Relaxed surfaces of RbNb5O13 (Immm)

Miller indices refer to the conventional cell with roughly a = 3.8 Å, b = 9.0 Å, c = 70.5 Å. A slab's termination, or an adsorbate's site, needn't be the most stable one. Unless it was free, the lattice is the bulk crystal's, which may come from another functional.

A (001) slab (20 Nb, 52 O and 4 Rb atoms), relaxed in r2SCAN with the first 56 atoms held:
76
Lattice="3.7952 0 0 0 8.9811 0 0 0 50.7891" pbc="T T F"
O 1.898 4.491 12.437
Nb 0 4.491 13.014
Nb 1.898 0 13.333
O 0 0 13.909
O 0 3.092 14.165
O 0 5.889 14.165
O 1.898 1.412 15.143
O 1.898 7.569 15.143
Nb 0 1.713 15.691
Nb 0 7.268 15.691
O 0 0 16.639
O 0 2.781 17.07
O 0 6.2 17.07
Rb 1.898 4.491 18.396
Rb 1.898 0 18.957
O 0 1.711 20.284
O 0 7.27 20.284
O 0 4.491 20.712
Nb 0 2.78 21.662
Nb 0 6.202 21.662
O 1.898 3.079 22.211
O 1.898 5.902 22.211
O 0 1.396 23.186
O 0 7.585 23.186
O 0 4.491 23.446
Nb 1.898 4.491 24.028
Nb 0 0 24.337
O 1.898 0 24.923
O 1.898 3.077 25.162
O 1.898 5.904 25.162
O 0 1.417 26.136
O 0 7.564 26.136
Nb 1.898 1.699 26.698
Nb 1.898 7.282 26.698
O 1.898 0 27.59
O 1.898 2.866 28.029
O 1.898 6.115 28.029
O 0 4.491 29.087
Nb 1.898 4.491 29.433
O 1.898 3.253 30.898
O 1.898 5.728 30.898
Nb 1.898 4.491 32.362
O 0 4.491 32.709
O 1.898 2.866 33.767
O 1.898 6.115 33.767
O 1.898 0 34.205
Nb 1.898 1.699 35.098
Nb 1.898 7.282 35.098
O 0 1.417 35.659
O 0 7.564 35.659
O 1.898 3.077 36.634
O 1.898 5.904 36.634
O 1.898 0 36.872
Nb 0 0 37.459
Nb 1.898 4.491 37.767
O 0 4.491 38.35
Rb 0 0 8.352
O 1.898 1.699 9.282
O 1.898 7.282 9.282
O 1.898 4.491 9.735
Nb 1.898 2.799 10.652
Nb 1.898 6.182 10.652
O 0 3.073 11.214
O 0 5.908 11.214
O 1.898 1.397 12.177
O 1.898 7.584 12.177
O 0 1.394 38.614
O 0 7.587 38.614
O 1.898 3.074 39.574
O 1.898 5.907 39.574
Nb 0 2.801 40.137
Nb 0 6.18 40.137
O 0 4.491 41.057
O 0 1.7 41.506
O 0 7.281 41.506
Rb 1.898 0 42.435

A (017) slab (40 Nb, 104 O and 8 Rb atoms), relaxed in r2SCAN with the first 72 atoms held:
152
Lattice="3.7952 0 0 1.8976 47.3789 0 0 0 30.5638" pbc="T T F"
O 1.898 25.565 12.541
O 1.898 45.888 12.526
Nb 3.795 0.964 12.62
O 3.795 2.734 12.61
O 3.795 27.622 12.605
Nb 3.795 41.604 12.61
O 3.795 43.662 12.634
O 1.898 0.357 12.782
O 3.795 6.78 12.848
Nb 3.795 4.863 12.894
Nb 3.795 45.449 12.915
O 1.898 4.604 13.124
O 3.795 11.413 13.087
O 3.795 31.688 13.114
O 3.795 35.898 13.097
O 1.898 13.441 13.183
Nb 1.898 27.411 13.195
O 1.898 29.468 13.214
Nb 3.795 34.159 13.213
O 1.898 33.548 13.352
Nb 1.898 31.257 13.496
Rb 1.898 38.025 13.497
O 1.898 17.493 13.698
O 1.898 21.703 13.68
Nb 3.795 13.208 13.767
O 3.795 15.271 13.779
Nb 1.898 19.963 13.794
O 3.795 19.353 13.934
Nb 3.795 17.057 14.084
Rb 3.795 23.831 14.079
O 3.795 41.282 14.324
O 3.795 0.729 14.67
O 3.795 45.514 14.723
O 1.898 27.088 14.908
O 3.795 4.89 15.041
O 1.898 31.323 15.306
O 3.795 33.931 15.258
O 3.795 12.986 15.523
O 3.795 38.167 15.656
O 1.898 19.74 15.841
O 3.795 17.147 15.894
O 1.898 23.973 16.24
Nb 3.795 0.819 16.48
Rb 1.898 41.424 16.485
O 1.898 45.902 16.63
O 3.795 2.605 16.785
Nb 3.795 4.668 16.797
Nb 3.795 45.292 16.769
O 1.898 0.383 16.866
O 3.795 43.552 16.884
Rb 3.795 27.23 17.067
Nb 3.795 33.998 17.068
O 3.795 31.707 17.212
O 1.898 4.435 17.38
O 1.898 13.272 17.44
Nb 1.898 31.096 17.35
O 3.795 35.787 17.35
Nb 3.795 37.843 17.369
O 3.795 6.463 17.476
O 1.898 29.356 17.467
O 1.898 33.566 17.45
Nb 1.898 19.806 17.649
O 3.795 11.096 17.716
Nb 3.795 13.013 17.67
O 1.898 17.519 17.782
Nb 3.795 16.911 17.944
O 1.898 21.593 17.93
O 3.795 15.141 17.954
O 3.795 19.367 18.038
Nb 1.898 23.651 17.954
O 1.898 37.633 17.959
O 3.795 39.689 18.022
O 1.898 42.142 7.866
O 3.795 27.91 8.401
O 1.898 46.425 8.377
O 1.898 13.71 8.978
O 3.795 32.499 8.974
O 1.898 18.264 9.536
Nb 1.898 42.219 9.563
Rb 1.898 35.173 9.696
O 1.898 39.818 9.673
O 3.795 37.63 9.893
O 1.898 44.004 9.99
Nb 1.898 46.039 10.026
Nb 3.795 28.073 10.094
Nb 3.795 39.369 10.136
O 3.795 41.641 10.095
O 3.795 25.638 10.239
Rb 3.795 21.137 10.372
O 3.795 29.881 10.404
O 1.898 7.297 10.545
O 1.898 23.491 10.532
O 1.898 27.471 10.581
Nb 3.795 31.899 10.591
Nb 1.898 13.884 10.669
Nb 1.898 25.245 10.7
O 3.795 45.868 10.707
O 3.795 0.555 10.834
O 1.898 11.4 10.825
O 3.795 5.251 10.963
Nb 3.795 7.129 11.04
O 1.898 15.664 10.987
O 3.795 9.251 11.124
O 3.795 13.227 11.163
Nb 1.898 17.731 11.169
O 1.898 31.704 11.226
Nb 3.795 11.062 11.294
O 3.795 33.769 11.329
O 3.795 17.487 11.794
O 1.898 19.578 11.888
O 3.795 39.609 11.975
O 1.898 41.656 12.102
O 3.795 23.598 18.462
O 1.898 25.646 18.589
O 3.795 45.676 18.676
O 3.795 0.389 18.769
O 1.898 31.486 19.235
Nb 3.795 6.814 19.27
O 3.795 33.551 19.337
Nb 1.898 0.145 19.395
O 3.795 4.649 19.4
O 3.795 8.625 19.44
Nb 3.795 10.747 19.524
O 1.898 2.212 19.577
O 3.795 12.624 19.601
O 1.898 6.476 19.739
O 3.795 17.321 19.73
Nb 1.898 3.992 19.895
O 1.898 19.386 19.857
Nb 3.795 40.009 19.863
O 1.898 10.579 20.019
Nb 1.898 33.356 19.973
O 3.795 37.784 19.983
O 3.795 41.764 20.032
O 1.898 35.374 20.16
Rb 1.898 44.117 20.192
O 1.898 39.617 20.324
Nb 1.898 25.886 20.428
Nb 3.795 19.216 20.538
O 1.898 23.614 20.469
Nb 1.898 37.181 20.47
O 3.795 21.25 20.574
O 1.898 27.625 20.671
O 3.795 25.436 20.891
Rb 3.795 30.082 20.868
Nb 3.795 23.036 21.001
O 3.795 46.99 21.027
O 1.898 4.166 21.586
O 1.898 32.756 21.59
O 3.795 18.829 22.187
O 1.898 37.345 22.163
O 3.795 23.113 22.698

A (103) slab (60 Nb, 156 O and 12 Rb atoms), relaxed in r2SCAN with the first 80 atoms held:
228
Lattice="8.9811 0 0 -4.4906 35.9037 0 0 0 27.1812" pbc="T T F"
Rb 4.491 22.357 11.608
Rb 4.491 11.188 11.737
Rb 0 22.91 11.697
Rb 0 11.742 11.826
O 0 0.885 12.004
O -3.079 26.123 12.213
O 3.079 26.123 12.213
O 3.079 14.954 12.342
O 5.903 14.954 12.342
O 3.073 3.799 12.472
O 5.908 3.799 12.472
Nb 4.491 27.917 12.501
Nb 4.491 16.741 12.629
O 0 28.801 12.643
O -3.077 29.037 12.681
O 3.077 29.037 12.681
Nb 4.491 5.576 12.757
O 0 17.625 12.77
O 3.092 17.878 12.811
O 5.889 17.878 12.811
O 0 6.455 12.899
O 3.095 6.712 12.94
O 5.886 6.712 12.94
Nb -1.699 30.553 12.925
Nb 1.699 30.553 12.925
Nb -1.713 19.385 13.053
Nb 1.713 19.385 13.053
O 0 31.434 13.066
O -2.866 31.868 13.136
O 2.866 31.868 13.136
Nb 1.711 8.216 13.181
Nb 7.27 8.216 13.181
O 0 20.321 13.203
O 0 9.155 13.332
O 2.781 20.746 13.272
O 6.2 20.746 13.272
O 2.78 9.577 13.4
O 6.201 9.577 13.4
Nb 4.491 33.254 13.358
O -3.253 34.7 13.591
O 3.253 34.7 13.591
Nb 0 0.242 13.823
O -1.711 23.92 13.781
O 1.711 23.92 13.781
O 4.491 24.342 13.849
O 1.71 12.75 13.91
O 7.272 12.75 13.91
O 1.624 1.629 14.046
O 7.357 1.629 14.046
O 4.491 13.176 13.978
Nb -2.78 25.28 14
Nb 2.78 25.28 14
O 4.491 2.062 14.115
Nb 2.777 14.112 14.128
Nb 6.204 14.112 14.128
O -1.396 26.785 14.241
O 1.396 26.785 14.241
Nb 2.791 2.943 14.257
Nb 6.19 2.943 14.257
O 4.491 27.042 14.283
O -1.398 15.619 14.37
O 1.398 15.619 14.37
O 4.491 15.871 14.411
Nb 0 27.921 14.424
O 1.414 4.46 14.5
O 7.568 4.46 14.5
O 4.491 4.695 14.538
Nb 0 16.755 14.553
Nb 0 5.579 14.68
O -1.417 29.698 14.709
O 1.417 29.698 14.709
O -1.412 18.542 14.84
O 1.412 18.542 14.84
O 1.411 7.374 14.968
O 7.57 7.374 14.968
O 4.491 32.611 15.177
Rb 4.491 21.755 15.356
Rb 0 22.308 15.444
Rb 4.491 10.587 15.484
Rb 0 11.14 15.573
Rb 0 23.11 8.137
O 0 1.226 8.232
Rb 0 11.902 8.267
O 0 20.345 8.408
O -2.98 29.545 8.404
O 2.98 29.545 8.404
O 0 9.129 8.543
O 3.06 18.417 8.513
O 5.922 18.417 8.513
O -3.178 26.806 8.508
O 3.178 26.806 8.508
O 0 31.616 8.509
O 3.057 7.195 8.65
O 5.924 7.195 8.65
O 3.169 15.64 8.638
O 5.812 15.64 8.638
Nb 4.491 28.196 8.694
O 3.168 4.414 8.821
O 5.813 4.414 8.821
Nb 4.491 17.047 8.829
Nb 4.491 5.835 8.969
O 0 29.233 8.959
O 0 18.019 9.119
Nb -1.728 30.833 9.068
Nb 1.728 30.833 9.068
O -2.894 32.23 9.061
O 2.894 32.23 9.061
Nb -1.665 19.566 9.196
Nb 1.665 19.566 9.196
O 0 6.805 9.266
Nb 1.667 8.355 9.327
Nb 7.314 8.355 9.327
O -2.407 21.128 9.442
O 2.407 21.128 9.442
O 2.415 9.915 9.558
O 6.566 9.915 9.558
Nb 4.491 33.607 9.691
O -3.258 34.99 9.714
O 3.258 34.99 9.714
Nb 0 0.712 9.86
O -1.682 24.505 9.952
O 1.682 24.505 9.952
O 1.69 13.315 10.06
O 7.291 13.315 10.06
O 1.65 2.059 10.187
O 7.331 2.059 10.187
O 4.491 25.012 10.163
Nb -2.752 25.863 10.195
Nb 2.752 25.863 10.195
O 4.491 13.829 10.301
Nb 2.753 14.682 10.306
Nb 6.228 14.682 10.306
Nb 2.738 3.44 10.446
Nb 6.243 3.44 10.446
O 4.491 2.674 10.454
O -1.43 27.337 10.539
O 1.43 27.337 10.539
O 4.491 27.938 10.51
O 4.491 16.767 10.645
Nb 0 28.444 10.631
O -1.43 16.128 10.695
O 1.43 16.128 10.695
O 1.426 4.898 10.831
O 7.555 4.898 10.831
O 4.491 5.621 10.785
Nb 0 17.237 10.809
Nb 0 6.014 10.944
O -1.485 30.358 10.886
O 1.485 30.358 10.886
O -1.429 19.088 11.057
O 1.429 19.088 11.057
O 1.431 7.897 11.195
O 7.55 7.897 11.195
O 4.491 33 11.384
O 0 0.497 15.798
O -3.06 25.6 15.986
O 3.06 25.6 15.986
O 3.061 14.408 16.124
O 5.92 14.408 16.124
Nb 4.491 27.483 16.238
O 3.006 3.139 16.295
O 5.976 3.139 16.295
Nb 4.491 16.26 16.372
O 0 27.876 16.396
O -3.065 28.599 16.35
O 3.065 28.599 16.35
O 0 16.729 16.537
O 3.06 17.369 16.486
O 5.921 17.369 16.486
Nb 4.491 5.052 16.551
O 3.06 6.159 16.642
O 5.921 6.159 16.642
O 0 5.558 16.672
Nb -1.753 30.057 16.735
Nb 1.753 30.057 16.735
O 0 30.823 16.727
Nb -1.738 18.815 16.875
Nb 1.738 18.815 16.875
O 0 19.668 16.881
Nb 1.739 7.633 16.986
Nb 7.242 7.633 16.986
O 0 8.484 17.019
O -2.841 31.438 16.995
O 2.841 31.438 16.995
O 2.801 20.181 17.122
O 6.18 20.181 17.122
O 2.808 8.992 17.229
O 6.173 8.992 17.229
Nb 4.491 32.785 17.321
O -3.258 34.41 17.468
O 3.258 34.41 17.468
Nb 4.491 35.794 17.49
O -2.076 23.581 17.623
O 2.076 23.581 17.623
O 2.084 12.369 17.739
O 6.897 12.369 17.739
Nb -2.824 25.142 17.854
Nb 2.824 25.142 17.854
O 4.491 26.691 17.915
Nb 2.826 13.93 17.985
Nb 6.155 13.93 17.985
O 1.597 1.267 18.12
O 7.384 1.267 18.12
Nb 2.763 2.664 18.113
Nb 6.218 2.664 18.113
O 4.491 15.478 18.062
O 4.491 4.263 18.222
Nb 0 27.662 18.213
Nb 0 16.45 18.352
O -1.323 29.083 18.36
O 1.323 29.083 18.36
Nb 0 5.3 18.487
O -1.322 17.857 18.543
O 1.322 17.857 18.543
O -1.434 26.301 18.531
O 1.434 26.301 18.531
O 4.491 24.367 18.638
O 4.491 1.88 18.673
O 1.313 6.69 18.673
O 7.668 6.69 18.673
O -1.431 15.08 18.668
O 1.431 15.08 18.668
O 1.511 3.952 18.777
O 7.47 3.952 18.777
O 4.491 13.151 18.773
Rb 4.491 21.595 18.914
O 4.491 32.271 18.949
Rb 4.491 10.387 19.044

A (105) slab (60 Nb, 156 O and 12 Rb atoms), relaxed in r2SCAN with the first 92 atoms held:
228
Lattice="8.9811 0 0 -4.4906 36.6972 0 0 0 27.7797" pbc="T T F"
O 4.491 0.865 11.741
Nb -1.713 15.629 11.764
Nb 1.713 15.629 11.764
O 1.71 8.942 11.938
O 7.272 8.942 11.938
Nb 0 1.73 11.972
O 4.491 9.358 12.05
O 0 16.545 12.009
O 2.781 16.961 12.12
O 6.2 16.961 12.12
Nb 4.491 24.174 12.086
Nb 2.777 10.274 12.295
Nb 6.204 10.274 12.295
O 0 25.038 12.318
O 1.411 3.485 12.442
O 7.57 3.485 12.442
O -3.077 25.269 12.379
O 3.077 25.269 12.379
O 4.491 33.05 12.497
O -1.398 11.749 12.689
O 1.398 11.749 12.689
O 4.491 11.996 12.755
Nb -1.699 26.753 12.776
Nb 1.699 26.753 12.776
Nb 0 12.86 12.987
O -1.711 20.066 12.951
O 1.711 20.066 12.951
O 0 27.615 13.007
O 4.491 20.479 13.062
O -2.866 28.038 13.12
O 2.866 28.038 13.12
Rb 4.491 6.629 13.283
Nb 2.78 21.397 13.307
Nb 6.202 21.397 13.307
O -1.417 35.9 13.26
O 1.417 35.9 13.26
Rb 0 7.17 13.428
O -1.412 14.609 13.455
O 1.412 14.609 13.455
Nb 4.491 29.395 13.484
Nb 4.491 0.941 13.726
O -1.396 22.869 13.701
O 1.396 22.869 13.701
O 4.491 23.121 13.769
O -3.253 30.81 13.862
O 3.253 30.81 13.862
O 0 1.801 13.956
O 3.095 2.053 14.023
O 5.886 2.053 14.023
Nb 0 23.981 13.999
Nb 4.491 32.224 14.241
O 3.079 10.313 14.27
O 5.903 10.313 14.27
Rb 4.491 17.752 14.296
Nb 1.711 3.525 14.417
Nb 7.27 3.525 14.417
Rb 0 18.293 14.441
O -1.417 25.719 14.464
O 1.417 25.719 14.464
O -2.866 33.581 14.604
O 2.866 33.581 14.604
O 0 4.443 14.663
Nb 4.491 12.062 14.738
O 0 34.005 14.717
O 2.78 4.856 14.773
O 6.201 4.856 14.773
Nb -1.699 34.867 14.948
Nb 1.699 34.867 14.948
O 0 12.927 14.969
O 3.092 13.174 15.035
O 5.889 13.174 15.035
O 4.491 28.57 15.227
O 3.079 21.437 15.282
O 5.902 21.437 15.282
O -3.077 36.35 15.345
O 3.077 36.35 15.345
Nb -1.713 14.648 15.43
Nb 1.713 14.648 15.43
O 0 36.581 15.407
Nb 0 0.749 15.638
O 1.71 7.961 15.604
O 7.272 7.961 15.604
O 4.491 8.377 15.716
O 0 15.564 15.675
O 2.781 15.98 15.786
O 6.2 15.98 15.786
Nb 4.491 23.192 15.752
Nb 2.777 9.293 15.961
Nb 6.204 9.293 15.961
O 0 24.057 15.984
O 3.077 24.288 16.045
O 5.904 24.288 16.045
O 4.491 11.166 7.762
O 3.161 23.629 7.987
O 5.82 23.629 7.987
O -2.947 26.408 8.19
O 2.947 26.408 8.19
Nb 4.491 24.888 8.32
O 1.995 10.104 8.417
O 6.986 10.104 8.417
O 0 28.399 8.511
O -1.435 12.978 8.579
O 1.435 12.978 8.579
Nb 2.818 11.621 8.707
Nb 6.163 11.621 8.707
O 0 25.995 8.719
Nb -1.737 27.567 8.998
Nb 1.737 27.567 8.998
O -2.924 29.033 9.139
O 2.924 29.033 9.139
O 4.491 13.11 9.247
O -1.745 21.037 9.304
O 1.745 21.037 9.304
Nb 0 14.13 9.398
O 4.491 21.619 9.352
Rb 0 8.471 9.606
Nb 2.745 22.418 9.594
Nb 6.236 22.418 9.594
O 3.154 0.214 9.668
O 5.827 0.214 9.668
Rb 4.491 7.688 9.684
O -1.319 15.481 9.811
O 1.319 15.481 9.811
Nb 4.491 30.212 9.824
O 3.052 2.963 9.92
O 5.929 2.963 9.92
Nb 4.491 1.588 10.034
O -1.42 23.868 10.032
O 1.42 23.868 10.032
O -3.292 31.772 10.049
O 3.292 31.772 10.049
O 0 5.095 10.129
O 4.491 24.461 10.105
O 0 2.67 10.346
Nb 0 24.966 10.26
O 3.075 11.345 10.608
O 5.906 11.345 10.608
Rb 4.491 18.843 10.614
Nb 1.683 4.151 10.659
Nb 7.298 4.151 10.659
Rb 0 19.302 10.677
O -1.509 26.849 10.725
O 1.509 26.849 10.725
Nb 4.491 33.155 10.719
O -2.979 34.564 10.678
O 2.979 34.564 10.678
O 2.612 5.631 10.869
O 6.369 5.631 10.869
Nb 4.491 13.135 11.1
O 0 35.021 11.074
O 0 13.692 11.2
Nb -1.751 35.837 11.23
Nb 1.751 35.837 11.23
O 4.491 29.513 11.425
O 3.052 14.183 11.457
O 5.929 14.183 11.457
O 3.103 22.429 11.578
O 5.878 22.429 11.578
O 1.432 0.599 11.7
O 7.549 0.599 11.7
O 4.491 32.153 16.033
O 1.388 2.528 16.066
O 7.593 2.528 16.066
O 1.439 10.744 16.251
O 7.542 10.744 16.251
O 4.491 11.233 16.512
Nb -1.733 25.764 16.512
Nb 1.733 25.764 16.512
Nb 0 11.782 16.637
O -1.955 19.218 16.736
O 1.955 19.218 16.736
O 0 26.57 16.716
O -2.827 27.074 16.816
O 2.827 27.074 16.816
O -1.425 34.982 16.931
O 1.425 34.982 16.931
Rb 4.491 5.572 17.118
O -1.414 13.576 17.107
O 1.414 13.576 17.107
Nb 2.816 20.728 17.097
Nb 6.165 20.728 17.097
Rb 0 6.05 17.197
O 4.491 22.186 17.341
Nb 4.491 0.084 17.447
Nb 4.491 28.536 17.406
O 0 0.563 17.591
O 3.062 1.206 17.582
O 5.919 1.206 17.582
O 4.491 19.794 17.721
Nb 0 23.335 17.742
O -3.239 29.97 17.711
O 3.239 29.97 17.711
O -1.451 21.811 17.839
O 1.451 21.811 17.839
O 3.171 9.452 17.904
O 5.81 9.452 17.904
Rb 0 17.433 18.002
Rb 4.491 16.606 18.145
O -1.341 24.571 18.115
O 1.341 24.571 18.115
Nb 4.491 31.38 18.12
Nb 1.737 2.569 18.167
Nb 7.244 2.569 18.167
O 0 3.42 18.198
O -2.749 32.877 18.238
O 2.749 32.877 18.238
Nb 4.491 10.803 18.325
O 2.714 3.971 18.481
O 6.267 3.971 18.481
O 0 11.801 18.48
Nb -1.714 34.222 18.68
Nb 1.714 34.222 18.68
O 4.491 27.639 18.869
Nb 1.682 13.323 19.011
Nb 7.299 13.323 19.011
O 0 35.862 19.02
O 3.058 11.952 19.13
O 5.923 11.952 19.13
O 0 33.397 19.16
O 2.526 14.824 19.285
O 6.455 14.824 19.285
Nb 0 0.057 19.379
O -3.023 35.405 19.486
O 3.023 35.405 19.486
O 1.31 1.455 19.712
O 7.671 1.455 19.712
O 4.491 31.511 19.83
O 0 13.784 19.929

A (103) slab (60 Nb, 156 O and 12 Rb atoms), relaxed in r2SCAN with the first 81 atoms held:
228
Lattice="8.9811 0 0 -4.4906 35.9037 0 0 0 27.0528" pbc="T T F"
O 4.491 33.213 11.43
Rb 4.491 22.357 11.608
Rb 4.491 11.188 11.737
Rb 0 22.91 11.697
Rb 0 11.742 11.826
O 0 0.885 12.004
O -3.079 26.123 12.213
O 3.079 26.123 12.213
O 3.079 14.954 12.342
O 5.903 14.954 12.342
O 3.073 3.799 12.472
O 5.908 3.799 12.472
Nb 4.491 27.917 12.501
Nb 4.491 16.741 12.629
O 0 28.801 12.643
O -3.077 29.037 12.681
O 3.077 29.037 12.681
Nb 4.491 5.576 12.757
O 0 17.625 12.77
O 3.092 17.878 12.811
O 5.889 17.878 12.811
O 0 6.455 12.899
O 3.095 6.712 12.94
O 5.886 6.712 12.94
Nb -1.699 30.553 12.925
Nb 1.699 30.553 12.925
Nb -1.713 19.385 13.053
Nb 1.713 19.385 13.053
O 0 31.434 13.066
O -2.866 31.868 13.136
O 2.866 31.868 13.136
Nb 1.711 8.216 13.181
Nb 7.27 8.216 13.181
O 0 20.321 13.203
O 0 9.155 13.332
O 2.781 20.746 13.272
O 6.2 20.746 13.272
O 2.78 9.577 13.4
O 6.201 9.577 13.4
Nb 4.491 33.254 13.358
O -3.253 34.7 13.591
O 3.253 34.7 13.591
Nb 0 0.242 13.823
O -1.711 23.92 13.781
O 1.711 23.92 13.781
O 4.491 24.342 13.849
O 1.71 12.75 13.91
O 7.272 12.75 13.91
O 1.624 1.629 14.046
O 7.357 1.629 14.046
O 4.491 13.176 13.978
Nb -2.78 25.28 14
Nb 2.78 25.28 14
O 4.491 2.062 14.115
Nb 2.777 14.112 14.128
Nb 6.204 14.112 14.128
O -1.396 26.785 14.241
O 1.396 26.785 14.241
Nb 2.791 2.943 14.257
Nb 6.19 2.943 14.257
O 4.491 27.042 14.283
O -1.398 15.619 14.37
O 1.398 15.619 14.37
O 4.491 15.871 14.411
Nb 0 27.921 14.424
O 1.414 4.46 14.5
O 7.568 4.46 14.5
O 4.491 4.695 14.538
Nb 0 16.755 14.553
Nb 0 5.579 14.68
O -1.417 29.698 14.709
O 1.417 29.698 14.709
O -1.412 18.542 14.84
O 1.412 18.542 14.84
O 1.411 7.374 14.968
O 7.57 7.374 14.968
O 4.491 32.611 15.177
Rb 4.491 21.755 15.356
Rb 0 22.308 15.444
Rb 4.491 10.587 15.484
Rb 0 11.14 15.573
Rb 0 23.094 8.159
O 0 1.371 8.312
Rb 4.491 11.625 8.341
Rb 0 11.868 8.326
O 0 20.308 8.411
O -2.977 29.561 8.399
O 2.977 29.561 8.399
O 0 9.13 8.499
O 3.058 18.33 8.497
O 5.923 18.33 8.497
O -3.176 26.816 8.51
O 3.176 26.816 8.51
O 0 31.628 8.515
O 3.035 7.196 8.607
O 5.947 7.196 8.607
O 3.176 15.552 8.639
O 5.805 15.552 8.639
Nb 4.491 28.197 8.695
O 3.16 4.421 8.816
O 5.821 4.421 8.816
Nb 4.491 17.007 8.822
Nb 4.491 5.782 8.955
O 0 29.244 8.961
O 0 17.971 9.109
Nb -1.73 30.841 9.075
Nb 1.73 30.841 9.075
O -2.907 32.24 9.099
O 2.907 32.24 9.099
Nb -1.666 19.519 9.18
Nb 1.666 19.519 9.18
O 0 6.837 9.253
Nb 1.673 8.343 9.282
Nb 7.308 8.343 9.282
O 2.471 9.939 9.315
O 6.51 9.939 9.315
O -2.436 21.07 9.374
O 2.436 21.07 9.374
Nb 4.491 33.636 9.681
O -3.257 35.022 9.652
O 3.257 35.022 9.652
Nb 0 0.72 9.895
O 1.749 13.248 10.028
O 7.232 13.248 10.028
O -1.687 24.501 9.957
O 1.687 24.501 9.957
O 4.491 25.02 10.154
Nb -2.75 25.867 10.203
Nb 2.75 25.867 10.203
O 1.676 2.056 10.255
O 7.306 2.056 10.255
O 4.491 13.757 10.285
Nb 2.753 14.665 10.332
Nb 6.228 14.665 10.332
O 4.491 2.681 10.428
Nb 2.741 3.443 10.487
Nb 6.24 3.443 10.487
O -1.428 27.34 10.534
O 1.428 27.34 10.534
O 4.491 27.947 10.506
O 4.491 16.717 10.627
Nb 0 28.45 10.633
O -1.416 16.088 10.68
O 1.416 16.088 10.68
O 1.423 4.927 10.809
O 7.558 4.927 10.809
O 4.491 5.621 10.772
Nb 0 17.223 10.82
Nb 0 6.032 10.946
O -1.485 30.354 10.883
O 1.485 30.354 10.883
O -1.431 19.065 11.031
O 1.431 19.065 11.031
O 1.462 7.964 11.151
O 7.519 7.964 11.151
O 0 0.487 15.781
O -3.062 25.599 15.978
O 3.062 25.599 15.978
O 3.079 14.437 16.09
O 5.902 14.437 16.09
Nb 4.491 27.48 16.245
O 3.002 3.125 16.271
O 5.979 3.125 16.271
O -3.063 28.595 16.349
O 3.063 28.595 16.349
Nb 4.491 16.271 16.405
O 0 27.877 16.393
O 0 16.734 16.526
O 3.056 17.389 16.471
O 5.925 17.389 16.471
Nb 4.491 5.054 16.562
O 3.057 6.151 16.637
O 5.924 6.151 16.637
O 0 5.549 16.66
Nb -1.752 30.052 16.744
Nb 1.752 30.052 16.744
O 0 30.819 16.728
Nb -1.737 18.813 16.911
Nb 1.737 18.813 16.911
O 0 19.672 16.854
Nb 1.747 7.643 16.99
Nb 7.234 7.643 16.99
O 0 8.469 17.025
O -2.836 31.432 16.995
O 2.836 31.432 16.995
O 2.786 9.006 17.117
O 6.195 9.006 17.117
O 2.796 20.188 17.162
O 6.185 20.188 17.162
Nb 4.491 32.793 17.322
O 1.902 12.445 17.549
O 7.079 12.445 17.549
O -3.26 34.405 17.467
O 3.26 34.405 17.467
Nb 4.491 35.8 17.486
O -2.048 23.586 17.595
O 2.048 23.586 17.595
Nb -2.819 25.127 17.845
Nb 2.819 25.127 17.845
Nb 2.8 13.872 17.925
Nb 6.181 13.872 17.925
O 4.491 26.685 17.917
O 1.59 1.237 18.099
O 7.391 1.237 18.099
Nb 2.758 2.644 18.105
Nb 6.223 2.644 18.105
O 4.491 15.514 18.074
O 4.491 4.239 18.211
Nb 0 27.654 18.213
Nb 0 16.409 18.346
O -1.322 29.075 18.365
O 1.322 29.075 18.365
Nb 0 5.32 18.495
O 4.491 13.077 18.533
O -1.312 17.866 18.548
O 1.312 17.866 18.548
O -1.435 26.295 18.523
O 1.435 26.295 18.523
O -1.437 15.096 18.632
O 1.437 15.096 18.632
O 4.491 24.339 18.602
O 4.491 1.867 18.672
O 1.317 6.652 18.686
O 7.664 6.652 18.686
O 1.531 3.909 18.772
O 7.45 3.909 18.772
O 4.491 32.259 18.943
Rb 4.491 21.529 18.964
